Relaxed structures from a DFT study of these cases:
- trimethylaluminium adsorbed on a full inhibitor layer of (dimethylamino)trimethylsilane (bound by SiMe3(NMe2) → SiC5H14N* + ½ H2; 1.9 per nm²) on bare Ru(0001)
- the reaction AlMe3 → AlMe2* + Me* (AlMe3 = trimethylaluminium) at a full inhibitor layer of (dimethylamino)trimethylsilane (bound by SiMe3(NMe2) → SiC5H14N* + ½ H2; 1.9 per nm²) on bare Ru(0001)
- the reaction AlMe3 → C3H8Al* + H* (by C-H scission; AlMe3 = trimethylaluminium) at a full inhibitor layer of (dimethylamino)trimethylsilane (bound by SiMe3(NMe2) → SiC5H14N* + ½ H2; 1.9 per nm²) on bare Ru(0001)
- the reaction [C5H14NSi]* + AlMe3 → Me* + [C5H14NSi]AlMe2* (AlMe3 = trimethylaluminium) at a full inhibitor layer of (dimethylamino)trimethylsilane (bound by SiMe3(NMe2) → SiC5H14N* + ½ H2; 1.9 per nm²) on bare Ru(0001)
- trimethylaluminium adsorbed on a full inhibitor layer of (dimethylamino)trimethylsilane (bound by SiMe3(NMe2) → SiC5H14N* + ½ H2; 1.9 per nm²), less one molecule per cell, on bare Ru(0001)
- the reaction AlMe3 → AlMe2* + Me* (AlMe3 = trimethylaluminium) at a full inhibitor layer of (dimethylamino)trimethylsilane (bound by SiMe3(NMe2) → SiC5H14N* + ½ H2; 1.9 per nm²), less one molecule per cell, on bare Ru(0001)

They can include metastable forms and reference structures, such as a clean host or a free molecule. Learned potentials proposed many of the starting structures, and made any amorphous part.

A slab (AlC18H51N3Ru100Si3), relaxed in r2SCAN+rVV10 with the first 50 atoms held:
176
Lattice="13.485 0 0 -6.7425 11.6784 0 0 0 27.5" pbc="T T F"
Ru 0 1.557 6
Ru 2.697 1.557 6
Ru 5.394 1.557 6
Ru 8.091 1.557 6
Ru 10.788 1.557 6
Ru -1.349 3.893 6
Ru 1.348 3.893 6
Ru 4.045 3.893 6
Ru 6.742 3.893 6
Ru 9.439 3.893 6
Ru -2.697 6.229 6
Ru 0 6.229 6
Ru 2.697 6.229 6
Ru 5.394 6.229 6
Ru 8.091 6.229 6
Ru -4.046 8.564 6
Ru -1.349 8.564 6
Ru 1.348 8.564 6
Ru 4.045 8.564 6
Ru 6.742 8.564 6
Ru -5.394 10.9 6
Ru -2.697 10.9 6
Ru 0 10.9 6
Ru 2.697 10.9 6
Ru 5.394 10.9 6
Ru 1.348 0.779 8.126
Ru 4.045 0.779 8.126
Ru 6.742 0.779 8.126
Ru 9.439 0.779 8.126
Ru 12.136 0.779 8.126
Ru 0 3.114 8.126
Ru 2.697 3.114 8.126
Ru 5.394 3.114 8.126
Ru 8.091 3.114 8.126
Ru 10.788 3.114 8.126
Ru -1.349 5.45 8.126
Ru 1.348 5.45 8.126
Ru 4.045 5.45 8.126
Ru 6.742 5.45 8.126
Ru 9.439 5.45 8.126
Ru -2.697 7.786 8.126
Ru 0 7.786 8.126
Ru 2.697 7.786 8.126
Ru 5.394 7.786 8.126
Ru 8.091 7.786 8.126
Ru -4.046 10.121 8.126
Ru -1.349 10.121 8.126
Ru 1.348 10.121 8.126
Ru 4.045 10.121 8.126
Ru 6.742 10.121 8.126
Ru -0.01 1.566 10.247
Ru 2.702 1.557 10.243
Ru 5.39 1.564 10.231
Ru -1.355 3.897 10.217
Ru 4.053 3.898 10.243
Ru 9.443 3.888 10.247
Ru -2.683 6.223 10.245
Ru -4.055 8.56 10.247
Ru 1.347 8.564 10.239
Ru 4.045 8.563 10.247
Ru 6.738 8.563 10.23
Ru -2.68 10.888 10.23
Ru 5.397 10.897 10.234
Ru 8.092 1.549 10.255
Ru 10.796 1.567 10.253
Ru 1.341 3.897 10.253
Ru 6.744 3.899 10.26
Ru 0 6.225 10.256
Ru 2.707 6.223 10.264
Ru 5.404 6.227 10.271
Ru 8.076 6.229 10.251
Ru -1.334 8.571 10.258
Ru -5.393 10.889 10.254
Ru 0.002 10.89 10.259
Ru 2.695 10.896 10.262
Ru 1.34 0.811 12.283
Ru 4.079 0.766 12.313
Ru 6.752 0.807 12.31
Ru 9.432 0.811 12.306
Ru 12.118 0.757 12.323
Ru 2.692 3.124 12.319
Ru 5.392 3.094 12.279
Ru 8.102 3.08 12.294
Ru 10.809 3.112 12.286
Ru -1.304 5.43 12.294
Ru 4.047 5.45 12.302
Ru 1.349 5.487 12.3
Ru 9.483 5.458 12.286
Ru 2.714 7.747 12.291
Ru -2.683 7.764 12.29
Ru 0 7.754 12.29
Ru 5.392 7.768 12.291
Ru 8.131 7.752 12.328
Ru -4.036 10.12 12.307
Ru 4.101 10.128 12.314
Ru 6.734 10.116 12.321
Ru 0.042 3.11 12.363
Ru 6.736 5.428 12.407
Ru -1.381 10.141 12.39
Ru 1.375 10.066 12.415
C 1.211 2.408 14.015
C 9.222 6.971 14.032
C -2.676 10.812 14.021
C 5.433 10.959 14.03
H 9.663 5.904 14.148
H 3.872 0.252 14.211
H 1.313 1.276 14.203
H 2.275 2.797 14.226
H -3.736 10.358 14.187
H 12.194 0.341 14.394
H -3.429 7.586 14.434
H 1.601 8.399 14.439
H 6.379 10.502 14.402
Al 0.948 11.543 14.461
H 7.186 3.206 14.617
C 1.729 9.479 14.596
H 4.607 10.467 14.569
N 6.954 5.301 14.734
H 9.933 1.037 14.823
H 8.715 4.094 14.771
H 5.916 8.281 14.924
H 2.751 9.645 14.938
H -1.861 3.819 14.996
H 5.111 4.322 14.974
H -0.781 8.194 14.963
H 5.32 1.525 15.069
C 7.674 4.065 15.102
H 5.014 6.081 15.059
H 0.696 6.358 15.142
H 2.883 5.217 15.276
C 5.615 5.219 15.347
Si 7.868 6.757 15.295
C 9.134 0.74 15.518
H 1.08 9.627 15.476
H 11.568 2.166 15.598
Si 0.41 3.001 15.649
Si -1.911 10.325 15.645
C -1.445 3.139 15.746
C 6.678 8.13 15.694
C -1.304 8.578 15.84
H 7.231 9.068 15.793
H -0.697 5.63 15.943
C 5.686 1.205 16.047
H 8.836 1.67 16.014
C 0.379 5.778 16.025
H -2.17 7.933 16.011
N -0.536 11.488 15.974
N 1.078 4.519 16.117
H 7.655 3.906 16.189
C 2.509 4.712 16.18
H 9.601 0.092 16.27
H 6.5 1.867 16.341
H 3.033 3.757 16.27
H 5.681 5.16 16.445
H 0.658 0.704 16.596
H -1.721 3.49 16.747
H 6.185 7.929 16.651
H -0.666 8.468 16.721
H 4.89 1.284 16.795
H 9.491 5.601 16.834
H -4.019 9.872 16.769
C 0.945 1.713 16.909
C 8.689 6.336 16.938
H 0.576 6.389 16.918
H 2.031 1.722 17.037
H 2.78 5.328 17.05
C -3.182 10.538 17.01
H -3.6 11.541 17.093
H 0.529 10.212 17.317
C 0.072 11.2 17.302
H 9.13 7.248 17.354
H 7.588 0.259 17.507
H 7.976 5.962 17.679
H 0.494 1.909 17.885
H -2.81 10.232 17.991
H -0.683 11.253 18.091

A slab (AlC18H51N3Ru100Si3), relaxed in r2SCAN+rVV10 with the first 50 atoms held:
176
Lattice="13.485 0 0 -6.7425 11.6784 0 0 0 27.5" pbc="T T F"
Ru 0 1.557 6
Ru 2.697 1.557 6
Ru 5.394 1.557 6
Ru 8.091 1.557 6
Ru 10.788 1.557 6
Ru -1.349 3.893 6
Ru 1.348 3.893 6
Ru 4.045 3.893 6
Ru 6.742 3.893 6
Ru 9.439 3.893 6
Ru -2.697 6.229 6
Ru 0 6.229 6
Ru 2.697 6.229 6
Ru 5.394 6.229 6
Ru 8.091 6.229 6
Ru -4.046 8.564 6
Ru -1.349 8.564 6
Ru 1.348 8.564 6
Ru 4.045 8.564 6
Ru 6.742 8.564 6
Ru -5.394 10.9 6
Ru -2.697 10.9 6
Ru 0 10.9 6
Ru 2.697 10.9 6
Ru 5.394 10.9 6
Ru 1.348 0.779 8.126
Ru 4.045 0.779 8.126
Ru 6.742 0.779 8.126
Ru 9.439 0.779 8.126
Ru 12.136 0.779 8.126
Ru 0 3.114 8.126
Ru 2.697 3.114 8.126
Ru 5.394 3.114 8.126
Ru 8.091 3.114 8.126
Ru 10.788 3.114 8.126
Ru -1.349 5.45 8.126
Ru 1.348 5.45 8.126
Ru 4.045 5.45 8.126
Ru 6.742 5.45 8.126
Ru 9.439 5.45 8.126
Ru -2.697 7.786 8.126
Ru 0 7.786 8.126
Ru 2.697 7.786 8.126
Ru 5.394 7.786 8.126
Ru 8.091 7.786 8.126
Ru -4.046 10.121 8.126
Ru -1.349 10.121 8.126
Ru 1.348 10.121 8.126
Ru 4.045 10.121 8.126
Ru 6.742 10.121 8.126
Ru 9.435 3.893 10.244
Ru 0.008 6.222 10.246
Ru 2.698 6.226 10.238
Ru 4.053 8.545 10.236
Ru -4.027 8.562 10.244
Ru -1.348 8.555 10.223
Ru 1.348 8.563 10.247
Ru -5.388 10.916 10.249
Ru -2.703 10.887 10.243
Ru -0.014 10.895 10.231
Ru 2.683 10.918 10.24
Ru 5.396 10.911 10.227
Ru 10.793 1.541 10.263
Ru -0.001 1.571 10.262
Ru 2.685 1.567 10.252
Ru 5.393 1.569 10.252
Ru 8.092 1.558 10.262
Ru -1.342 3.891 10.256
Ru 1.341 3.892 10.266
Ru 4.05 3.903 10.258
Ru 6.744 3.893 10.255
Ru -2.698 6.232 10.254
Ru 5.397 6.233 10.26
Ru 8.088 6.221 10.251
Ru 6.727 8.55 10.252
Ru 1.327 0.768 12.347
Ru 4.056 0.765 12.296
Ru 6.705 0.77 12.298
Ru 12.115 0.765 12.306
Ru 2.722 3.148 12.305
Ru 5.391 3.134 12.28
Ru 8.105 3.118 12.27
Ru 10.778 3.131 12.279
Ru -1.368 5.476 12.286
Ru 1.37 5.483 12.289
Ru 4.026 5.467 12.291
Ru 9.48 5.45 12.286
Ru -2.673 7.786 12.293
Ru -0.021 7.773 12.292
Ru 2.67 7.808 12.334
Ru 8.12 7.791 12.305
Ru -4.066 10.098 12.278
Ru 1.346 10.063 12.293
Ru 6.767 10.141 12.278
Ru -1.367 10.153 12.344
Ru 9.434 0.836 12.417
Ru -0.02 3.144 12.398
Ru 6.753 5.382 12.407
Ru 5.508 7.741 12.43
Ru 3.979 10.12 12.365
H 5.197 9.303 13.273
C 2.703 9.431 13.903
C -1.384 11.477 14.03
H 4.464 0.499 14.219
H 7.941 7.732 14.214
C 6.816 7.996 14.184
H 6.257 0.459 14.268
H 8.419 1.556 14.291
H 1.778 9.91 14.344
H 3.007 3.638 14.433
C 1.206 0.528 14.473
H 2.947 8.569 14.542
Al 3.795 11.254 14.52
H 6.791 9 14.635
N -0.088 3.257 14.703
H 11.284 3.407 14.686
H 8.682 4.057 14.72
H 2.101 -0.001 14.831
H 6.531 3.101 14.829
H 1.057 5.05 14.772
N 6.894 5.18 14.759
H -0.701 5.275 14.822
H -0.597 7.916 14.762
H -6.4 11.597 14.767
C 9.07 0.925 14.923
H 5.081 4.116 14.924
H 8.929 5.804 14.864
H 3.81 6.261 14.931
H 11.924 1.776 14.982
H -2.83 8.412 15.099
C -1.41 2.835 15.198
C 6.115 4.027 15.246
C 0.123 4.64 15.172
C 8.294 4.971 15.185
H -3.89 9.804 15.241
C 2.796 3.051 15.35
Si 1.177 2.131 15.367
Si 6.243 6.735 15.409
H 8.377 0.296 15.494
H 3.625 2.352 15.479
H 1.013 7.821 15.48
H 9.58 1.616 15.602
Si -1.504 10.46 15.64
C -0.022 8.126 15.675
C -2.997 9.333 15.665
C 4.422 6.592 15.776
N -0.092 9.532 16.019
H 4.064 7.583 16.075
H 5.74 10.497 16.121
H 2.831 3.777 16.169
C 4.737 10.919 16.228
H -1.502 3.004 16.279
H 6.148 3.955 16.345
H 0.152 4.688 16.271
H 8.366 4.866 16.276
H -0.42 7.48 16.475
H 4.261 5.92 16.624
H -3.221 9.067 16.705
H 11.566 0.141 16.843
H 1.842 9.632 16.831
H 4.151 10.2 16.813
H 4.032 0.535 16.88
H 5.761 0.865 16.945
C 5.014 0.067 16.993
H 8.118 7.284 16.987
C 7.046 7.095 17.07
C 0.805 9.862 17.108
C 0.794 1.873 17.193
H -0.071 1.23 17.359
H 0.757 10.922 17.355
H 6.584 7.998 17.482
H 1.656 1.375 17.648
H 0.641 2.808 17.739
H 6.893 6.292 17.797
H 0.575 9.291 18.021
H -1.69 11.302 17.991

A slab (AlC18H51N3Ru100Si3), relaxed in r2SCAN+rVV10 with the first 50 atoms held:
176
Lattice="13.485 0 0 -6.7425 11.6784 0 0 0 27.5" pbc="T T F"
Ru 0 1.557 6
Ru 2.697 1.557 6
Ru 5.394 1.557 6
Ru 8.091 1.557 6
Ru 10.788 1.557 6
Ru -1.349 3.893 6
Ru 1.348 3.893 6
Ru 4.045 3.893 6
Ru 6.742 3.893 6
Ru 9.439 3.893 6
Ru -2.697 6.229 6
Ru 0 6.229 6
Ru 2.697 6.229 6
Ru 5.394 6.229 6
Ru 8.091 6.229 6
Ru -4.046 8.564 6
Ru -1.349 8.564 6
Ru 1.348 8.564 6
Ru 4.045 8.564 6
Ru 6.742 8.564 6
Ru -5.394 10.9 6
Ru -2.697 10.9 6
Ru 0 10.9 6
Ru 2.697 10.9 6
Ru 5.394 10.9 6
Ru 1.348 0.779 8.126
Ru 4.045 0.779 8.126
Ru 6.742 0.779 8.126
Ru 9.439 0.779 8.126
Ru 12.136 0.779 8.126
Ru 0 3.114 8.126
Ru 2.697 3.114 8.126
Ru 5.394 3.114 8.126
Ru 8.091 3.114 8.126
Ru 10.788 3.114 8.126
Ru -1.349 5.45 8.126
Ru 1.348 5.45 8.126
Ru 4.045 5.45 8.126
Ru 6.742 5.45 8.126
Ru 9.439 5.45 8.126
Ru -2.697 7.786 8.126
Ru 0 7.786 8.126
Ru 2.697 7.786 8.126
Ru 5.394 7.786 8.126
Ru 8.091 7.786 8.126
Ru -4.046 10.121 8.126
Ru -1.349 10.121 8.126
Ru 1.348 10.121 8.126
Ru 4.045 10.121 8.126
Ru 6.742 10.121 8.126
Ru 2.683 1.578 10.25
Ru 5.393 1.576 10.238
Ru 4.042 3.898 10.233
Ru 0.005 6.228 10.249
Ru 2.695 6.218 10.232
Ru 8.09 6.228 10.249
Ru 4.046 8.545 10.226
Ru -4.039 8.562 10.242
Ru -1.349 8.56 10.223
Ru 6.75 8.56 10.22
Ru -0.005 10.891 10.238
Ru 2.689 10.918 10.246
Ru 5.405 10.912 10.242
Ru 10.791 1.549 10.252
Ru -0.002 1.572 10.275
Ru 8.101 1.561 10.261
Ru -1.353 3.886 10.254
Ru 1.34 3.895 10.264
Ru 6.741 3.895 10.252
Ru 9.433 3.899 10.251
Ru -2.704 6.239 10.253
Ru 5.395 6.222 10.26
Ru 1.345 8.556 10.253
Ru -5.397 10.909 10.273
Ru -2.698 10.884 10.251
Ru 12.112 0.744 12.339
Ru 4.067 0.759 12.267
Ru 6.716 0.78 12.285
Ru 5.379 3.136 12.271
Ru 8.081 3.129 12.281
Ru 10.756 3.131 12.281
Ru 4.013 5.444 12.281
Ru -1.384 5.483 12.289
Ru 1.377 5.494 12.285
Ru 9.455 5.458 12.284
Ru -2.694 7.815 12.285
Ru -0.032 7.778 12.296
Ru 2.681 7.816 12.342
Ru 5.425 7.787 12.296
Ru 8.072 7.793 12.341
Ru -4.045 10.093 12.295
Ru 1.356 10.065 12.302
Ru 3.994 10.079 12.295
Ru 6.753 10.093 12.331
Ru 1.385 0.806 12.373
Ru 9.441 0.828 12.405
Ru 2.671 3.108 12.375
Ru -0.06 3.189 12.385
Ru 6.745 5.407 12.394
Ru -1.362 10.164 12.362
H 13.465 0.03 13.363
C 2.826 9.381 13.896
C -1.306 11.54 14.008
C 6.859 8.212 14.093
H 6.36 0.527 14.185
H 4.569 0.591 14.162
H 5.731 7.988 14.205
H 1.725 1.136 14.305
H 8.503 1.474 14.308
C 2.278 2.137 14.257
H 1.89 9.893 14.287
H -1.655 5.14 14.459
H 6.947 9.221 14.542
Al 3.982 11.262 14.458
H 3.062 8.603 14.64
H 3.244 1.894 14.718
H 11.19 2.895 14.696
N -0.293 3.54 14.722
N 6.717 5.356 14.721
H 0.049 5.639 14.714
H 4.88 4.319 14.763
H 9.799 6.177 14.751
C 9.185 0.844 14.907
H 6.947 3.27 14.901
H 8.474 4.171 14.886
H 4.72 6.077 14.868
C -0.714 4.919 15.008
H 0.316 7.961 14.983
H -3.547 9.595 15.032
H 12.373 1.623 15.055
H 2.368 5.423 15.11
H -1.44 8.094 15.097
C -1.36 2.669 15.232
C 7.445 4.183 15.25
C 5.325 5.225 15.192
Si 7.459 6.913 15.294
Si 1.322 3.167 15.45
H 8.524 0.173 15.469
H 9.674 1.533 15.602
C 9.275 6.628 15.601
C -0.516 8.215 15.669
Si -1.489 10.804 15.749
H -3.723 7.583 15.803
H -3.926 11.136 15.796
C -3.275 10.258 15.862
C 2.153 4.758 15.952
H 6.081 10.924 15.955
H -0.952 5.057 16.074
C 4.999 10.925 16.123
N -0.396 9.553 16.194
H -1.531 2.829 16.307
H 5.288 5.154 16.287
H 7.443 4.178 16.35
H 3.1 4.503 16.434
H 9.405 5.992 16.482
H -0.511 7.475 16.484
H 1.695 9.487 16.529
H 4.744 9.944 16.54
H 4.782 1.34 16.705
H 1.552 5.302 16.686
H 6.511 1.025 16.798
H -3.486 9.752 16.808
C 5.526 0.566 16.921
H 0.573 1.233 16.872
H 4.789 11.667 16.9
C 1.05 2.202 17.038
C 6.743 7.32 16.984
H 5.671 7.526 16.953
C 0.756 9.71 17.056
H 7.235 8.225 17.355
H 0.823 10.727 17.442
H 2.027 2.011 17.493
H 6.92 6.529 17.718
H 0.454 2.75 17.773
H 0.695 9.027 17.915
H 5.411 0.28 17.969

A slab (C15H42N3Ru100Si3), relaxed in r2SCAN+rVV10 with the first 50 atoms held:
163
Lattice="13.485 0 0 -6.7425 11.6784 0 0 0 25" pbc="T T F"
Ru 0 1.557 6
Ru 2.697 1.557 6
Ru 5.394 1.557 6
Ru 8.091 1.557 6
Ru 10.788 1.557 6
Ru -1.349 3.893 6
Ru 1.348 3.893 6
Ru 4.045 3.893 6
Ru 6.742 3.893 6
Ru 9.439 3.893 6
Ru -2.697 6.229 6
Ru 0 6.229 6
Ru 2.697 6.229 6
Ru 5.394 6.229 6
Ru 8.091 6.229 6
Ru -4.046 8.564 6
Ru -1.349 8.564 6
Ru 1.348 8.564 6
Ru 4.045 8.564 6
Ru 6.742 8.564 6
Ru -5.394 10.9 6
Ru -2.697 10.9 6
Ru 0 10.9 6
Ru 2.697 10.9 6
Ru 5.394 10.9 6
Ru 1.348 0.779 8.126
Ru 4.045 0.779 8.126
Ru 6.742 0.779 8.126
Ru 9.439 0.779 8.126
Ru 12.136 0.779 8.126
Ru 0 3.114 8.126
Ru 2.697 3.114 8.126
Ru 5.394 3.114 8.126
Ru 8.091 3.114 8.126
Ru 10.788 3.114 8.126
Ru -1.349 5.45 8.126
Ru 1.348 5.45 8.126
Ru 4.045 5.45 8.126
Ru 6.742 5.45 8.126
Ru 9.439 5.45 8.126
Ru -2.697 7.786 8.126
Ru 0 7.786 8.126
Ru 2.697 7.786 8.126
Ru 5.394 7.786 8.126
Ru 8.091 7.786 8.126
Ru -4.046 10.121 8.126
Ru -1.349 10.121 8.126
Ru 1.348 10.121 8.126
Ru 4.045 10.121 8.126
Ru 6.742 10.121 8.126
Ru 2.686 1.576 10.25
Ru 5.398 1.573 10.236
Ru 8.101 1.563 10.246
Ru 10.79 1.551 10.248
Ru -1.348 3.891 10.25
Ru 4.042 3.895 10.234
Ru -4.041 8.563 10.246
Ru -1.348 8.557 10.229
Ru 4.035 8.563 10.245
Ru 6.748 8.563 10.226
Ru 0.005 10.886 10.243
Ru -0.001 1.568 10.265
Ru 1.339 3.895 10.27
Ru 6.737 3.894 10.25
Ru 9.429 3.9 10.255
Ru -2.699 6.234 10.252
Ru 0.002 6.223 10.257
Ru 2.693 6.226 10.252
Ru 5.398 6.228 10.262
Ru 8.087 6.226 10.252
Ru 1.341 8.563 10.258
Ru -5.399 10.902 10.269
Ru -2.693 10.885 10.252
Ru 2.694 10.901 10.251
Ru 5.4 10.898 10.264
Ru 12.115 0.75 12.296
Ru 1.382 0.787 12.332
Ru 4.076 0.76 12.273
Ru 6.757 0.768 12.303
Ru 9.456 0.779 12.297
Ru 5.381 3.126 12.275
Ru 8.097 3.098 12.294
Ru 10.733 3.118 12.276
Ru 4.016 5.438 12.285
Ru -1.379 5.472 12.288
Ru 1.365 5.48 12.306
Ru 9.46 5.458 12.286
Ru -2.707 7.804 12.29
Ru -0.008 7.78 12.317
Ru 2.696 7.782 12.295
Ru 5.382 7.807 12.31
Ru 8.077 7.789 12.347
Ru -4.046 10.101 12.295
Ru 1.397 10.096 12.304
Ru 4.013 10.141 12.298
Ru 6.749 10.106 12.331
Ru -0.08 3.147 12.393
Ru 2.673 3.086 12.368
Ru 6.742 5.405 12.392
Ru -1.348 10.161 12.363
C -1.258 11.553 13.997
C 6.84 8.25 14.062
H 4.614 0.58 14.199
H 6.412 0.55 14.174
C 2.263 2.094 14.235
H 5.704 8.037 14.189
H 1.667 1.114 14.28
H -0.043 7.845 14.499
H 6.935 9.264 14.51
H 3.206 1.813 14.72
H 11.397 1.863 14.657
N -0.397 3.133 14.712
H 4.831 4.351 14.731
N 6.673 5.378 14.708
H -0.541 1.012 14.842
H -0.785 5.219 14.805
H 1.715 5.597 14.789
H 4.678 6.113 14.826
H 9.78 6.189 14.786
H 6.901 3.292 14.912
H -2.222 4.18 14.853
H 8.425 4.189 14.909
H 1.685 9.554 14.915
C 12.383 1.904 15.138
H -3.431 9.58 15.138
C -1.189 4.28 15.199
C 5.273 5.259 15.163
C 7.392 4.209 15.26
Si 7.42 6.938 15.267
Si 1.281 3.163 15.372
H -1.54 7.882 15.462
C -0.468 8.072 15.518
C 9.227 6.644 15.614
C 1.812 4.926 15.652
Si -1.294 10.711 15.692
H -3.786 7.604 15.823
H 2.866 4.928 15.938
N -0.177 9.412 15.929
C 1.25 9.673 15.926
C -3.048 10.156 15.988
H -3.685 11.04 16.089
H 12.237 1.886 16.226
H -0.001 7.343 16.192
H -1.192 4.327 16.299
H 5.218 5.191 16.258
H 1.467 10.686 16.268
H 7.375 4.217 16.361
H 1.248 5.354 16.486
H 9.331 6.018 16.507
H 1.769 8.965 16.585
H 6.867 0.83 16.711
H 5.152 1.19 16.845
C 5.89 0.385 16.915
C 6.682 7.369 16.944
H 5.623 7.628 16.887
H -3.146 9.565 16.902
H 1.06 1.32 17.068
C 1.269 2.391 17.09
H 7.212 8.244 17.333
H 2.261 2.522 17.534
H 6.801 6.567 17.678
H 0.552 2.864 17.767
H 5.892 0.019 17.944

A slab (C15H42N3Ru100Si3), relaxed in r2SCAN+rVV10 with the first 50 atoms held:
163
Lattice="13.485 0 0 -6.7425 11.6784 0 0 0 25" pbc="T T F"
Ru 0 1.557 6
Ru 2.697 1.557 6
Ru 5.394 1.557 6
Ru 8.091 1.557 6
Ru 10.788 1.557 6
Ru -1.349 3.893 6
Ru 1.348 3.893 6
Ru 4.045 3.893 6
Ru 6.742 3.893 6
Ru 9.439 3.893 6
Ru -2.697 6.229 6
Ru 0 6.229 6
Ru 2.697 6.229 6
Ru 5.394 6.229 6
Ru 8.091 6.229 6
Ru -4.046 8.564 6
Ru -1.349 8.564 6
Ru 1.348 8.564 6
Ru 4.045 8.564 6
Ru 6.742 8.564 6
Ru -5.394 10.9 6
Ru -2.697 10.9 6
Ru 0 10.9 6
Ru 2.697 10.9 6
Ru 5.394 10.9 6
Ru 1.348 0.779 8.126
Ru 4.045 0.779 8.126
Ru 6.742 0.779 8.126
Ru 9.439 0.779 8.126
Ru 12.136 0.779 8.126
Ru 0 3.114 8.126
Ru 2.697 3.114 8.126
Ru 5.394 3.114 8.126
Ru 8.091 3.114 8.126
Ru 10.788 3.114 8.126
Ru -1.349 5.45 8.126
Ru 1.348 5.45 8.126
Ru 4.045 5.45 8.126
Ru 6.742 5.45 8.126
Ru 9.439 5.45 8.126
Ru -2.697 7.786 8.126
Ru 0 7.786 8.126
Ru 2.697 7.786 8.126
Ru 5.394 7.786 8.126
Ru 8.091 7.786 8.126
Ru -4.046 10.121 8.126
Ru -1.349 10.121 8.126
Ru 1.348 10.121 8.126
Ru 4.045 10.121 8.126
Ru 6.742 10.121 8.126
Ru 0.004 1.559 10.25
Ru 5.399 1.57 10.242
Ru 8.1 1.558 10.248
Ru -1.349 3.895 10.245
Ru 4.044 3.893 10.246
Ru -1.341 8.558 10.237
Ru 4.044 8.565 10.247
Ru 6.735 8.57 10.239
Ru -5.392 10.92 10.229
Ru 2.688 1.563 10.251
Ru 10.787 1.558 10.256
Ru 1.35 3.894 10.252
Ru 6.742 3.901 10.251
Ru 9.443 3.892 10.254
Ru -2.688 6.222 10.251
Ru 0.002 6.227 10.253
Ru 2.696 6.225 10.258
Ru 5.404 6.232 10.263
Ru 8.075 6.231 10.255
Ru -4.056 8.568 10.256
Ru 1.343 8.565 10.261
Ru -2.691 10.882 10.255
Ru 0.011 10.885 10.253
Ru 2.69 10.893 10.26
Ru 5.391 10.9 10.262
Ru 4.069 0.785 12.285
Ru 6.73 0.795 12.296
Ru 9.464 0.801 12.294
Ru 12.097 0.779 12.303
Ru -0.003 3.128 12.316
Ru 2.699 3.123 12.299
Ru 5.359 3.126 12.277
Ru 8.115 3.091 12.288
Ru 10.778 3.114 12.295
Ru -1.316 5.448 12.298
Ru 4.025 5.446 12.294
Ru 1.352 5.455 12.303
Ru 9.467 5.467 12.307
Ru 8.126 7.735 12.331
Ru -2.681 7.801 12.29
Ru -0.006 7.756 12.296
Ru 2.717 7.765 12.294
Ru 5.377 7.806 12.296
Ru -4.069 10.138 12.321
Ru 4.066 10.103 12.289
Ru 6.753 10.136 12.32
Ru -1.328 10.162 12.332
Ru 1.358 0.773 12.361
Ru 6.709 5.417 12.409
Ru 1.379 10.088 12.406
C -1.144 11.493 14.033
C 9.097 6.923 14.09
C -5.321 11.143 14.066
H 6.362 0.683 14.164
H 9.532 5.854 14.196
H -4.43 10.435 14.251
H 7.255 10.491 14.279
H 4.671 0.266 14.446
H -0.366 2.948 14.383
H -3.578 7.531 14.536
H 11.928 0.754 14.581
H 6.8 3.172 14.739
N 6.736 5.281 14.725
N 1.346 10.069 14.742
H 8.395 3.945 14.809
H 5.815 8.343 14.826
H 3.266 10.927 14.828
H 8.692 0.429 14.88
H 4.832 4.4 14.944
H 4.817 6.167 14.941
H -1.149 7.989 14.926
H 1.236 7.952 14.937
H 2.873 8.623 14.915
H 3.083 2.342 14.972
C 7.361 4.014 15.164
C 2.266 11.12 15.231
C 5.367 5.291 15.288
Si 7.688 6.714 15.296
C 1.851 8.785 15.279
Si -0.365 10.356 15.29
C -0.069 2.829 15.467
H 0.876 3.352 15.601
C 6.518 8.122 15.636
Si 1.473 0.526 15.651
C 12.241 0.768 15.658
C -1.238 8.76 15.695
N 0.009 1.45 15.844
C 2.904 1.708 15.845
H -2.304 8.991 15.801
H 7.112 9.022 15.8
H -0.86 3.35 16.021
H 5.552 11.406 15.989
H 3.83 1.171 16.068
H 11.43 1.273 16.198
H 7.35 3.925 16.258
H 2.32 11.123 16.328
H 5.393 5.282 16.388
H 1.872 8.801 16.38
H 5.956 7.923 16.555
H 2.694 2.347 16.71
H -0.886 8.359 16.651
H 6.836 0.62 16.829
H 9.211 5.536 16.914
C -0.293 11.282 16.929
C 8.435 6.301 16.974
H -4.407 10.267 16.975
C -5.171 11.037 17.122
H 7.37 10.53 17.33
H -1.31 11.353 17.328
H 8.9 7.208 17.373
H 7.687 5.977 17.702
H 0.308 10.761 17.679
H -4.904 11.607 18.016
